Relaxed point defects in CdBeTe2 (I-42d)

Each is one defect in a periodic cell, named by the atoms that it adds and removes. Nearby atoms may have rearranged, and its site needn't be the most stable one. Unless it was free, the lattice is the bulk crystal's, which may come from another functional.

Be in place of one Te atom (Be13Cd12Te23, charge +3, atomic moments summing to 0.5 μB), loosely relaxed in r2SCAN+rVV10:
48
Lattice="3.0699 -9.2097 -5.8875 3.0699 9.2097 -5.8875 9.2097 -3.0699 5.8875" pbc="T T T"
Cd 5.978 -3.03 -8.85
Cd 5.78 3.418 -8.553
Be 9.51 -0.645 -8.412
Te 4.49 -4.862 -7.348
Te 7.47 -1.182 -7.326
Te 4.538 1.305 -7.334
Be 6.397 -5.671 -6.252
Cd 9.14 -2.937 -5.794
Be 6.014 0.132 -5.807
Te 7.323 -4.591 -4.383
Te 13.44 -4.484 -4.388
Te 4.859 -1.448 -4.404
Te 11.028 -1.434 -4.417
Te 7.357 1.604 -4.436
Te 4.96 4.794 -4.388
Be 6.103 -2.977 -3.002
Cd 3.034 0.131 -3.014
Be 6.167 3.125 -3.006
Cd 9.175 -6.153 -2.945
Be 12.18 -2.968 -2.935
Cd 9.195 0.093 -2.939
Be 6.323 6.242 -2.765
Te 4.596 1.955 -1.556
Te 7.663 4.46 -1.562
Te 10.7 -10.307 -1.512
Te 7.613 -8.021 -1.513
Te 4.646 -4.248 -1.498
Te 10.675 -4.244 -1.518
Te 1.56 -1.752 -1.547
Te 7.666 -1.796 -1.54
Te 10.708 2.003 -1.498
Cd 11.957 5.973 -0.358
Cd 6.285 0.182 -0.187
Be 3.1 -2.982 -0.107
Be 9.177 -3.007 -0.057
Cd 12.129 0.08 -0.078
Be 9.156 -9.133 -0.005
Cd 6.132 -6.151 -0.036
Cd 12.245 -5.99 -0.008
Be 9.236 3.165 0.038
Te 4.293 -1.328 1.25
Te 10.373 -7.55 1.393
Te 7.95 -4.55 1.385
Te 10.382 -1.465 1.43
Te 7.976 1.644 1.436
Cd 6.201 -2.894 2.74
Be 9.175 -6.025 2.885
Be 9.181 0.057 2.866

Be in place of one Te atom (Be13Cd12Te23, charge -3, atomic moments summing to 0.5 μB), loosely relaxed in r2SCAN+rVV10:
48
Lattice="3.0699 -9.2097 -5.8875 3.0699 9.2097 -5.8875 9.2097 -3.0699 5.8875" pbc="T T T"
Cd 6.046 -3.019 -8.86
Be 8.98 0.271 -8.759
Te 4.591 -4.905 -7.358
Te 4.645 1.252 -7.414
Te 7.642 -1.25 -7.315
Be 6.061 -0.029 -5.892
Cd 3.104 3.062 -5.934
Be 6.07 -6.298 -5.842
Cd 9.185 -3.08 -5.803
Cd 3.367 -8.77 -5.514
Be 5.402 -7.891 -4.693
Te 13.492 -4.534 -4.505
Te 7.38 1.551 -4.47
Te 7.314 -4.618 -4.415
Te 4.843 -1.528 -4.387
Te 11.062 -1.532 -4.388
Te 4.887 4.665 -4.45
Cd 3.976 -7.036 -3.083
Cd 9.18 0.003 -2.952
Be 6.156 3.102 -3.024
Cd 9.111 -6.14 -2.904
Be 6.077 -3.095 -2.924
Be 12.293 -3.112 -2.926
Cd 3.002 0.005 -2.849
Te 4.476 -4.329 -1.565
Te 4.632 1.917 -1.569
Te 10.721 -10.452 -1.481
Te 7.625 -1.823 -1.456
Te 10.711 1.848 -1.479
Te 7.665 4.361 -1.527
Te 7.667 -7.981 -1.373
Te 10.739 -4.333 -1.441
Te 1.388 -1.785 -1.448
Cd 6.114 -6.031 -0.075
Be 3.012 -3.005 -0.096
Be 9.28 -9.163 0.044
Be 9.198 -3.065 -0.006
Cd 6.038 0.047 -0.012
Be 9.166 3.119 -0.013
Cd 12.204 -6.249 0.097
Te 7.977 -4.589 1.469
Te 10.422 -1.497 1.459
Te 4.13 -1.391 1.463
Te 7.912 1.575 1.455
Te 10.538 -7.832 1.651
Cd 6.069 -2.941 2.816
Be 9.255 -6.186 2.888
Be 9.147 0.034 2.96
